Relaxed structures from a DFT study of these cases:
- an O vacancy with added N near the interface of amorphous Al2O3 on amorphous In3GaZn2O8
- an O vacancy near the interface of amorphous Al2O3 on amorphous In3GaZn2O8

They can include metastable forms and reference structures, such as a clean host or a free molecule. Learned potentials proposed many of the starting structures, and made any amorphous part.

A periodic cell (Al52Ga10In30NO157Zn20, charge +3, net moment 2 μB), relaxed in HSE06:
270
Lattice="11 0 0 0 11 0 0 0 26.1985" pbc="T T T"
O 9.914 4.81 0.227
N 10.698 9.649 0.293
In 8.332 3.486 0.351
In 2.63 3.655 0.508
O 5.611 7.022 0.65
O 7.358 8.988 0.571
Zn 3.479 0.216 0.684
O 1.337 7.337 0.742
O 6.044 3.191 1.119
Ga 5.826 5.179 1.083
In 3.537 7.31 1.061
Zn 7.251 10.77 1.196
O 3.922 5.1 1.46
In 0.085 5.885 1.522
Zn 0.05 2.46 1.573
Zn 1.15 9.123 1.649
O 3.094 9.501 1.595
O 3.229 1.944 1.812
O 9.192 2.426 1.861
O 1.117 4.033 2.192
O 9.585 7.195 2.239
In 7.66 7.929 2.336
O 0.721 0.774 2.375
O 5.691 10.931 2.427
In 5.4 1.938 2.602
O 6.799 5.846 2.672
O 8.556 10.317 2.685
O 3.946 7.306 3.157
Ga 10.25 10.895 3.194
Ga 2.221 1.424 3.34
Zn 3.746 4.552 3.276
In 4.193 9.51 3.422
O 0.225 9.295 3.451
O 0.671 6.42 3.627
Zn 8.938 2.483 3.762
O 6.188 8.719 3.809
O 7.137 1.833 3.917
O 4.717 3.171 4.011
Ga 10.243 7.635 3.962
Zn 8.095 5.36 4.184
O 3.305 0.238 4.263
In 0.747 4.392 4.316
In 7.179 10.664 4.311
In 5.64 6.733 4.415
Zn 2.401 7.033 4.367
O 9.604 4.199 4.53
O 10.001 1.052 4.585
O 8.432 7.274 4.583
O 1.672 2.515 4.737
O 2.813 5.178 4.8
O 2.865 8.702 5.219
Zn 1.075 9.446 5.323
O 6.538 4.998 5.397
In 6.175 2.807 5.541
O 10.732 8.037 5.771
O 8.517 9.999 5.792
O 6.067 0.39 5.93
Zn 4.115 0.58 6.028
O 4.963 6.943 6.333
Zn 1.204 1.56 6.386
O 0.721 4.843 6.471
In 9.46 0.639 6.584
O 4.347 2.493 6.562
In 2.83 4.082 6.552
In 8.659 8.088 6.595
O 7.937 2.82 6.686
In 9.62 4.138 6.726
O 0.687 10.67 6.807
Zn 0.357 6.662 7.028
O 10.565 2.286 7.155
Zn 5.822 5.438 7.227
In 3.759 8.333 7.176
O 9.359 6.209 7.388
O 4.187 10.352 7.622
O 2.079 2.565 7.835
O 1.697 7.861 7.854
O 7.08 8.581 7.871
In 6.447 10.667 7.896
O 4.085 4.718 8.123
Ga 0.807 9.52 8.273
O 8.365 0.529 8.368
In 4.031 2.459 8.686
In 7.711 2.719 8.788
O 6.754 4.821 8.833
O 5.942 1.625 8.891
O 10.106 9.133 8.867
O 9.489 3.908 9.019
In 0.378 2.894 9.117
Zn 8.537 5.648 9.119
O 4.305 8.05 9.239
Zn 2.218 7.564 9.848
In 6.511 8.095 9.804
O 1.838 9.662 9.803
In 3.992 10.113 9.875
O 10.932 1.075 9.982
O 3.344 1.074 10.092
In 4.748 5.223 10.058
O 6.138 10.134 10.072
In 9.206 0.028 10.19
O 1.763 3.737 10.388
O 8.467 7.146 10.355
Ga 10.101 8.042 10.384
O 0.483 6.904 10.629
Zn 1.553 0.396 10.691
O 4.615 3.265 10.678
O 8.015 1.776 10.824
Zn 5.939 1.646 10.893
O 3.151 6.325 11.056
O 5.954 6.529 11.109
Ga 2.978 2.785 11.537
O 9.764 9.509 11.552
In 1.351 5.292 11.812
O 3.723 9.569 12.021
Zn 7.806 6.465 12.149
O 2.023 1.365 12.286
In 8.954 2.845 12.306
In 4.437 7.499 12.284
O 10.678 3.938 12.399
O 7.82 4.61 12.646
O 5.405 1.226 12.674
O 2.877 4.111 12.823
O 6.188 8.537 12.756
Zn 5.506 10.332 12.849
O 10.024 1.299 13.35
Ga 9.897 8.999 13.336
O 8.674 7.606 13.52
Ga 0.843 1.483 13.633
O 0.618 8.447 13.732
In 2.462 9.489 13.678
O 0.815 5.718 13.906
O 3.386 7.568 14.014
Al 10.887 4.276 14.109
Ga 5.917 2.056 14.199
O 7.77 2.457 14.315
O 5.657 3.884 14.342
Al 7.457 4.307 14.341
Zn 3.813 4.491 14.372
O 1.394 0.021 14.592
In 7.113 8.526 14.617
O 0.875 2.954 14.728
O 6.382 10.498 14.697
Al 0.75 7.116 14.899
O 9.423 9.961 14.862
O 9.395 4.558 15.022
In 9.17 1.09 15.277
O 7.248 5.767 15.403
O 10.225 7.292 15.839
O 3.076 9.426 15.751
O 5.287 1.623 15.929
O 4.051 5.811 15.916
Al 3.628 7.67 15.854
Al 8.958 6.045 15.953
O 5.614 7.734 15.987
O 1.911 6.897 16.178
Al 6.165 0.112 16.31
O 3.002 3.581 16.266
Al 9.795 8.982 16.317
Al 1.843 10.589 16.29
Al 5.748 5.918 16.446
Al 1.204 2.724 16.482
O 8.101 8.486 16.638
O 10.374 2.156 16.717
Al 2.394 5.249 16.717
O 7.839 0.486 16.807
O 2.005 1.225 16.905
Al 4.559 2.941 16.93
O 0.3 9.779 16.948
O 0.646 4.382 17.072
O 5.738 4.251 17.272
Al 9.782 3.682 17.433
O 5.524 9.907 17.418
O 8.902 5.261 17.542
Al 6.554 8.331 17.503
O 8.054 2.99 17.847
O 3.849 7.801 17.882
O 6.632 6.472 18.013
Al 7.283 4.564 18.139
O 2.607 10.35 18.212
Al 4.083 9.466 18.312
Al 7.941 1.335 18.35
O 4.197 2.096 18.417
O 2.549 5.374 18.475
Al 2.53 1.237 18.705
Al 0.86 9.714 18.673
O 1.455 2.705 18.869
Al 2.716 7.029 18.983
Al 1.089 4.479 19.074
O 6.488 0.727 19.162
O 1.359 8.098 19.171
O 10.193 3.618 19.252
O 6.841 8.633 19.253
O 10.201 9.194 19.315
O 9.36 0.999 19.36
O 0.827 0.335 19.542
Al 10.906 1.98 19.546
O 0.04 5.856 19.463
Al 7.254 6.924 19.712
Al 5.064 1.663 19.916
O 7.548 4.844 19.911
Al 10.722 7.544 19.929
Al 9.45 5.188 20.018
O 8.958 6.95 20.097
O 4.543 9.465 20.115
Al 6.407 10.108 20.248
Al 9.518 10.479 20.258
O 3.351 1.016 20.408
O 3.431 6.867 20.59
O 5.96 6.5 20.882
O 5.849 2.968 20.951
O 7.999 10.319 21.04
O 1.792 4.54 21.079
Al 4.861 7.895 21.222
O 5.572 0.465 21.349
O 0.464 2.066 21.272
Al 6.16 4.758 21.32
Al 1.024 0.348 21.403
Al 3.844 10.616 21.444
O 0.355 7.423 21.611
O 2.144 9.96 21.552
O 10.484 10.544 21.705
O 9.78 4.911 21.793
Al 2.991 5.646 21.766
O 6.182 8.911 21.945
Al 6.463 1.761 22.21
Al 1.381 3.212 22.182
O 4.432 4.772 22.351
Al 1.755 8.355 22.406
O 8.175 2.15 22.502
Al 0.231 5.835 22.567
O 3.681 8.291 22.573
Al 7.597 9.656 22.61
Al 8.792 3.814 22.765
O 7.268 4.781 22.795
O 2.818 2.537 23.066
O 1.997 6.396 23.091
O 1.085 0.656 23.308
O 4.044 10.957 23.281
O 0.548 4.156 23.378
O 9.049 9.03 23.417
Al 10.554 10.091 23.378
Al 4.245 3.467 23.529
O 7.088 0.095 23.607
O 5.659 2.406 23.663
O 0.79 8.917 23.82
Al 2.739 0.914 23.861
Al 4.359 7.935 24.118
Al 8.459 1.453 24.191
O 5.619 6.775 24.18
Al 6.952 5.724 24.251
O 10.727 6.484 24.269
O 9.295 3.308 24.397
Al 5.462 10.84 24.377
O 9.911 0.431 24.504
Al 9.54 7.75 24.538
O 7.978 7.05 24.898
O 5.424 9.163 24.862
Al 0.516 1.033 25.018
Al 1.525 6.727 24.972
Al 10.928 4.155 25.066
O 3.113 7.489 25.215
O 4.162 3.452 25.294
O 2.18 0.613 25.494
O 7.485 1.759 25.647
Al 5.737 2.483 25.6
O 6.8 4.671 25.644
Al 6.518 7.945 25.628
O 1.453 5.061 25.677
O 5.053 0.798 25.794
O 0.51 2.583 25.821
O 9.997 8.756 26.011

A periodic cell (Al52Ga10In30NO157Zn20, charge +3, net moment 2 μB), relaxed in HSE06:
270
Lattice="11 0 0 0 11 0 0 0 26.1985" pbc="T T T"
O 9.908 4.813 0.229
In 8.333 3.482 0.349
O 10.698 9.723 0.368
In 2.623 3.658 0.5
O 7.37 8.987 0.565
Zn 3.475 0.22 0.681
O 5.613 7.021 0.655
O 1.332 7.352 0.746
O 6.044 3.188 1.123
Ga 5.823 5.174 1.084
In 3.536 7.309 1.058
Zn 7.255 10.771 1.191
O 3.919 5.1 1.457
In 0.088 5.888 1.516
Zn 0.052 2.459 1.569
O 3.099 9.504 1.594
Zn 1.161 9.107 1.681
O 3.227 1.946 1.811
O 9.194 2.423 1.86
O 1.116 4.034 2.19
O 9.587 7.204 2.231
In 7.656 7.926 2.335
O 0.719 0.771 2.373
O 5.695 10.928 2.426
In 5.397 1.934 2.602
O 6.798 5.842 2.672
O 8.552 10.319 2.685
O 3.942 7.307 3.155
Ga 10.245 10.898 3.191
Ga 2.219 1.423 3.337
Zn 3.738 4.544 3.271
In 4.195 9.51 3.42
O 0.22 9.297 3.454
O 0.669 6.421 3.624
Zn 8.936 2.483 3.76
O 6.187 8.714 3.808
O 7.135 1.834 3.917
O 4.714 3.17 4.01
Ga 10.24 7.634 3.96
Zn 8.091 5.357 4.184
O 3.305 0.239 4.26
In 0.744 4.392 4.314
In 7.177 10.664 4.31
In 5.633 6.729 4.412
Zn 2.399 7.031 4.368
O 9.602 4.199 4.529
O 9.999 1.053 4.585
O 8.432 7.271 4.579
O 1.669 2.514 4.734
O 2.81 5.177 4.796
O 2.862 8.702 5.217
Zn 1.072 9.445 5.325
O 6.534 4.999 5.397
In 6.172 2.807 5.54
O 10.73 8.035 5.769
O 8.516 9.998 5.79
O 6.065 0.388 5.928
Zn 4.112 0.579 6.027
O 4.957 6.941 6.33
Zn 1.201 1.561 6.384
O 0.719 4.843 6.468
In 9.46 0.635 6.584
O 4.345 2.492 6.561
In 2.828 4.082 6.55
In 8.656 8.087 6.593
O 7.934 2.822 6.686
In 9.618 4.137 6.725
O 0.683 10.671 6.807
Zn 0.355 6.661 7.028
O 10.563 2.285 7.153
Zn 5.819 5.438 7.227
In 3.756 8.333 7.175
O 9.357 6.208 7.386
O 4.184 10.352 7.62
O 2.077 2.565 7.832
O 1.694 7.861 7.852
O 7.076 8.578 7.867
In 6.444 10.666 7.895
O 4.082 4.717 8.121
Ga 0.804 9.521 8.273
O 8.363 0.528 8.366
In 4.028 2.458 8.685
In 7.709 2.719 8.787
O 6.751 4.821 8.832
O 5.94 1.624 8.89
O 10.103 9.133 8.865
O 9.487 3.907 9.017
In 0.376 2.893 9.116
Zn 8.535 5.647 9.118
O 4.302 8.05 9.236
Zn 2.216 7.564 9.847
In 6.508 8.094 9.802
O 1.836 9.661 9.803
In 3.991 10.112 9.875
O 10.931 1.073 9.978
O 3.341 1.073 10.09
In 4.745 5.223 10.057
O 6.137 10.132 10.069
In 9.204 0.028 10.19
O 1.762 3.736 10.386
O 8.465 7.147 10.353
Ga 10.099 8.042 10.384
O 0.481 6.904 10.626
Zn 1.551 0.396 10.691
O 4.613 3.264 10.676
O 8.014 1.776 10.822
Zn 5.937 1.647 10.893
O 3.149 6.326 11.055
O 5.952 6.529 11.107
Ga 2.975 2.785 11.537
O 9.763 9.509 11.551
In 1.35 5.292 11.81
O 3.721 9.569 12.021
Zn 7.804 6.466 12.148
O 2.02 1.365 12.284
In 8.952 2.844 12.305
In 4.435 7.499 12.284
O 10.677 3.937 12.395
O 7.816 4.61 12.641
O 5.404 1.225 12.673
O 2.876 4.111 12.822
O 6.187 8.537 12.755
Zn 5.505 10.331 12.851
O 10.022 1.298 13.348
Ga 9.896 9 13.336
O 8.672 7.606 13.517
Ga 0.841 1.482 13.632
O 0.617 8.447 13.731
In 2.461 9.489 13.679
O 0.813 5.718 13.902
O 3.384 7.568 14.014
Al 10.886 4.276 14.105
Ga 5.915 2.057 14.197
O 7.768 2.457 14.312
O 5.655 3.884 14.339
Al 7.456 4.308 14.337
Zn 3.811 4.49 14.372
O 1.393 0.022 14.593
In 7.111 8.524 14.617
O 0.874 2.955 14.725
O 6.381 10.497 14.697
Al 0.749 7.115 14.898
O 9.423 9.962 14.861
O 9.392 4.56 15.013
In 9.168 1.09 15.276
O 7.246 5.768 15.4
O 10.223 7.291 15.838
O 3.073 9.425 15.752
O 5.287 1.623 15.927
O 4.05 5.811 15.917
Al 8.958 6.043 15.95
Al 3.627 7.67 15.856
O 5.612 7.734 15.987
O 1.909 6.895 16.177
Al 6.164 0.111 16.309
O 3.002 3.58 16.264
Al 9.793 8.982 16.317
Al 1.841 10.589 16.292
Al 5.748 5.918 16.445
Al 1.202 2.724 16.479
O 8.1 8.489 16.638
O 10.372 2.156 16.715
Al 2.392 5.248 16.718
O 7.837 0.486 16.807
O 2.002 1.225 16.907
Al 4.559 2.941 16.929
O 0.297 9.779 16.951
O 0.646 4.379 17.073
O 5.739 4.25 17.27
Al 9.783 3.679 17.439
O 5.522 9.907 17.418
O 8.901 5.257 17.538
Al 6.553 8.332 17.503
O 8.054 2.987 17.851
O 3.847 7.802 17.882
O 6.633 6.471 18.011
Al 7.283 4.562 18.138
O 2.605 10.351 18.214
Al 4.082 9.467 18.314
Al 7.942 1.331 18.352
O 4.198 2.096 18.415
O 2.549 5.373 18.476
Al 2.531 1.237 18.707
Al 0.858 9.714 18.676
O 1.454 2.703 18.874
Al 2.715 7.028 18.983
Al 1.092 4.476 19.081
O 6.488 0.724 19.164
O 1.358 8.096 19.17
O 10.192 3.616 19.255
O 6.84 8.632 19.253
O 10.201 9.193 19.319
O 9.36 0.996 19.365
O 0.824 0.332 19.55
O 0.041 5.854 19.466
Al 10.905 1.977 19.551
Al 7.253 6.923 19.71
Al 5.064 1.662 19.915
O 7.547 4.843 19.91
Al 10.721 7.543 19.93
Al 9.45 5.185 20.021
O 8.957 6.947 20.095
O 4.544 9.464 20.116
Al 6.408 10.107 20.251
Al 9.52 10.477 20.266
O 3.356 1.015 20.407
O 3.428 6.867 20.59
O 5.849 2.968 20.95
O 5.959 6.499 20.88
O 8 10.315 21.044
O 1.795 4.535 21.077
Al 4.86 7.894 21.221
O 0.458 2.065 21.276
Al 6.16 4.758 21.318
Al 1.018 0.346 21.413
O 5.574 0.464 21.352
Al 3.844 10.616 21.445
O 0.353 7.426 21.612
O 2.145 9.961 21.552
O 10.482 10.534 21.718
O 9.778 4.909 21.796
Al 2.99 5.645 21.766
O 6.181 8.908 21.946
Al 6.463 1.764 22.209
Al 1.381 3.211 22.183
O 4.433 4.774 22.35
Al 1.759 8.354 22.402
O 8.174 2.146 22.505
Al 0.226 5.839 22.569
O 3.682 8.291 22.572
Al 7.598 9.648 22.613
Al 8.79 3.811 22.767
O 7.265 4.778 22.794
O 2.821 2.539 23.065
O 1.994 6.398 23.089
O 1.092 0.664 23.306
O 4.046 10.955 23.283
O 0.551 4.159 23.379
O 9.044 9.011 23.421
Al 10.549 10.068 23.39
Al 4.246 3.468 23.528
O 7.092 0.086 23.614
O 5.66 2.406 23.663
O 0.808 8.914 23.826
Al 2.744 0.916 23.863
Al 4.357 7.936 24.119
Al 8.459 1.441 24.191
O 5.613 6.773 24.182
Al 6.942 5.716 24.251
O 10.718 6.481 24.269
O 9.296 3.308 24.399
Al 5.464 10.839 24.379
O 9.916 0.425 24.504
Al 9.527 7.742 24.568
O 7.968 7.034 24.912
O 5.422 9.162 24.867
Al 0.516 1.045 25.006
Al 1.515 6.746 24.966
Al 10.924 4.167 25.064
O 3.111 7.49 25.216
O 4.16 3.453 25.293
O 2.176 0.616 25.494
O 7.487 1.752 25.649
Al 5.738 2.487 25.6
O 6.787 4.654 25.638
Al 6.515 7.941 25.629
O 1.445 5.078 25.683
O 5.052 0.8 25.794
O 0.514 2.593 25.817
N 10.048 8.816 26.052

A periodic cell (Al52Ga10In30NO157Zn20, charge +2, net moment 1 μB), relaxed in HSE06:
270
Lattice="11 0 0 0 11 0 0 0 26.1985" pbc="T T T"
O 0.371 7.651 0.016
O 9.8 4.924 0.172
O 7.539 9.489 0.215
In 8.304 3.516 0.326
Zn 6.692 0.133 0.599
In 2.64 3.883 0.553
O 5.774 7.16 0.598
Zn 3.555 0.411 0.691
O 10.848 10.743 0.773
O 6.037 3.206 1.029
Ga 5.83 5.28 1.031
In 3.746 7.51 1.076
In 9.308 9.322 1.275
O 3.959 5.301 1.449
In 10.963 5.998 1.468
O 3.048 9.607 1.582
O 3.197 2.121 1.719
Zn 0.101 2.541 1.728
O 9.204 2.615 1.913
Zn 1.285 10.21 1.907
O 5.388 0.111 2.041
O 1.053 4.217 2.183
O 9.557 7.45 2.28
In 5.447 2.065 2.599
O 0.935 1.089 2.831
O 8.788 10.605 2.84
O 6.339 5.54 2.904
O 4.13 7.575 3.117
In 4.162 9.752 3.409
Ga 10.407 0.213 3.537
Zn 4.399 4.889 3.472
O 0.738 6.634 3.483
Ga 2.643 1.916 3.569
O 0.235 9.52 3.597
Zn 8.859 2.635 3.762
O 7.072 1.87 3.944
O 4.326 3.023 3.963
Ga 10.194 7.745 3.977
Zn 7.924 5.321 4.249
O 6.016 9.308 4.159
In 0.857 4.622 4.25
Zn 2.553 7.142 4.26
In 6.084 7.29 4.282
O 3.372 0.398 4.378
O 9.613 4.353 4.472
In 7.409 10.754 4.455
O 2.95 5.312 4.731
O 9.888 1.349 4.845
O 8.263 7.231 4.777
O 1.712 2.757 4.961
O 2.872 8.766 5.246
Zn 1.087 9.463 5.4
O 6.573 4.683 5.502
In 6.241 2.663 5.741
O 10.716 7.985 5.762
O 8.705 10.048 5.937
Zn 4.245 0.496 6.106
O 6.271 0.514 6.124
O 5.22 7.007 6.15
O 0.758 4.919 6.383
Zn 1.186 1.65 6.511
In 2.855 4.074 6.451
O 4.341 2.443 6.597
In 9.665 4.164 6.585
In 9.428 0.77 6.823
In 8.773 8.107 6.77
O 8.079 2.737 6.86
O 0.705 10.735 6.87
Zn 5.853 5.436 7.133
Zn 0.415 6.667 7.071
In 3.896 8.247 7.081
O 10.578 2.441 7.382
O 9.444 6.066 7.52
O 4.311 10.253 7.622
O 1.795 7.848 7.818
O 2.079 2.672 7.93
O 4.105 4.798 8.016
O 7.147 8.591 7.956
In 6.522 10.659 8.048
Ga 0.843 9.482 8.247
O 8.426 0.491 8.621
In 4.01 2.452 8.694
O 10.17 8.837 8.659
O 6.755 4.814 8.827
O 5.946 1.638 8.944
In 7.698 2.742 8.938
Zn 8.563 5.545 9.219
O 4.375 7.932 9.167
In 0.363 2.955 9.277
O 9.382 3.785 9.745
Zn 2.205 7.518 9.802
In 6.533 8.046 9.848
O 1.82 9.626 9.803
In 3.992 9.991 9.832
O 3.43 0.961 10.034
In 4.72 5.268 9.959
O 10.955 1.081 10.086
O 6.111 10.075 10.161
Ga 10.09 8.015 10.32
O 8.467 7.115 10.39
In 9.185 0.183 10.533
O 1.744 3.851 10.462
Zn 1.644 0.414 10.657
O 4.537 3.301 10.651
O 0.486 6.92 10.666
Zn 5.782 1.61 10.932
O 7.862 1.745 11.018
O 3.145 6.343 11.035
O 5.952 6.461 11.128
O 9.788 9.464 11.532
Ga 2.947 2.924 11.603
In 1.343 5.397 11.914
In 9.051 3.062 12.043
O 3.717 9.488 11.996
O 2.054 1.441 12.248
Zn 7.781 6.474 12.186
In 4.452 7.426 12.304
O 10.75 4.018 12.494
O 5.294 1.183 12.714
O 7.873 4.639 12.729
O 6.202 8.49 12.747
Zn 5.486 10.287 12.808
O 2.889 4.228 12.871
O 10.002 1.341 13.215
Ga 9.912 8.94 13.331
O 8.677 7.579 13.545
Ga 0.823 1.456 13.569
In 2.459 9.416 13.646
O 0.614 8.382 13.758
O 0.829 5.695 14.037
O 3.386 7.499 14.017
Ga 5.906 1.987 14.214
Al 10.921 4.24 14.222
O 5.637 3.828 14.319
O 7.73 2.421 14.391
Al 7.42 4.222 14.368
Zn 3.824 4.463 14.431
O 1.386 10.978 14.511
In 7.107 8.517 14.616
O 0.912 2.881 14.721
O 6.357 10.474 14.675
O 9.416 9.94 14.83
Al 0.735 7.107 14.992
In 9.153 1.071 15.191
O 9.457 4.461 15.217
O 7.255 5.69 15.423
O 3.074 9.386 15.703
O 5.27 1.568 15.946
O 4.044 5.782 15.94
O 10.198 7.273 15.894
Al 3.632 7.638 15.86
Al 8.938 6.019 16.018
O 5.611 7.687 15.962
O 1.924 6.89 16.233
Al 1.841 10.549 16.226
Al 6.157 0.061 16.306
O 3.01 3.543 16.268
Al 9.764 8.983 16.324
Al 1.216 2.66 16.483
Al 5.742 5.878 16.453
O 8.075 8.453 16.619
O 10.376 2.086 16.659
Al 2.402 5.216 16.717
O 7.843 0.411 16.771
O 2.039 1.165 16.856
Al 4.544 2.879 16.943
O 0.306 9.748 16.883
O 0.657 4.351 16.999
Al 9.714 3.63 17.28
O 5.706 4.205 17.267
O 5.506 9.846 17.398
Al 6.535 8.284 17.5
O 8.862 5.225 17.601
O 8.014 2.925 17.764
O 3.861 7.743 17.891
O 6.603 6.434 18
Al 7.246 4.487 18.131
O 2.612 10.281 18.177
Al 7.918 1.272 18.31
Al 4.086 9.407 18.333
O 4.177 2.044 18.425
O 2.517 5.311 18.488
Al 0.857 9.648 18.611
Al 2.513 1.165 18.676
O 1.434 2.654 18.782
Al 0.985 4.419 18.925
Al 2.699 6.975 18.978
O 6.462 0.662 19.129
O 10.172 3.544 19.124
O 1.32 8.018 19.072
O 6.843 8.584 19.24
O 10.161 9.122 19.201
O 9.339 0.931 19.308
O 0.812 0.283 19.437
O 10.973 5.792 19.35
Al 10.878 1.916 19.479
Al 7.215 6.868 19.709
Al 10.687 7.47 19.849
Al 5.048 1.589 19.918
O 7.493 4.773 19.884
Al 9.399 5.102 19.921
O 8.922 6.876 20.087
O 4.554 9.392 20.118
Al 6.384 10.046 20.244
Al 9.493 10.395 20.194
O 3.31 0.943 20.383
O 3.359 6.855 20.624
O 5.883 2.867 20.922
O 5.907 6.431 20.858
O 7.979 10.305 20.998
O 0.447 1.967 21.2
O 1.61 4.545 21.176
Al 1.02 0.224 21.301
O 5.531 0.393 21.34
Al 6.108 4.669 21.292
Al 4.854 7.833 21.296
O 2.122 9.789 21.329
Al 3.781 10.535 21.417
O 0.395 7.278 21.483
O 10.49 10.384 21.603
O 9.763 4.734 21.674
Al 2.947 5.565 21.741
O 6.217 8.842 21.946
Al 6.464 1.673 22.224
Al 1.291 3.095 22.197
O 4.345 4.587 22.176
Al 1.776 8.236 22.241
Al 0.251 5.639 22.387
O 8.167 2.115 22.518
O 3.665 8.302 22.607
Al 7.63 9.641 22.578
Al 8.738 3.804 22.76
O 7.219 4.773 22.77
O 1.093 0.353 23.127
O 2.725 2.442 23.067
O 2.021 6.346 23.077
O 3.913 10.927 23.238
Al 10.703 10.091 23.345
O 0.523 4.039 23.423
O 9.101 9.059 23.355
O 7.006 0.06 23.539
Al 4.148 3.4 23.475
O 5.628 2.436 23.615
O 0.844 8.693 23.731
Al 2.55 0.828 23.867
O 10.555 6.306 23.956
O 5.208 6.439 23.977
Al 8.551 1.476 24.195
Al 6.736 5.753 24.178
Al 4.208 7.79 24.185
Al 5.362 10.721 24.214
Al 9.433 7.602 24.273
O 9.234 3.298 24.413
O 9.965 0.422 24.487
Al 1.304 6.897 24.727
O 7.741 7.17 24.658
O 5.348 9.054 24.827
Al 10.885 4.155 25.093
O 4.098 3.468 25.25
O 2.931 7.535 25.378
O 2.105 0.577 25.523
Al 5.687 2.531 25.494
O 5.084 0.769 25.624
O 7.468 1.745 25.622
O 6.782 4.754 25.629
Al 0.324 0.823 25.657
Al 6.657 8.181 25.694
O 1.316 5.256 25.756
N 10.182 8.176 25.896
O 0.402 2.586 25.957
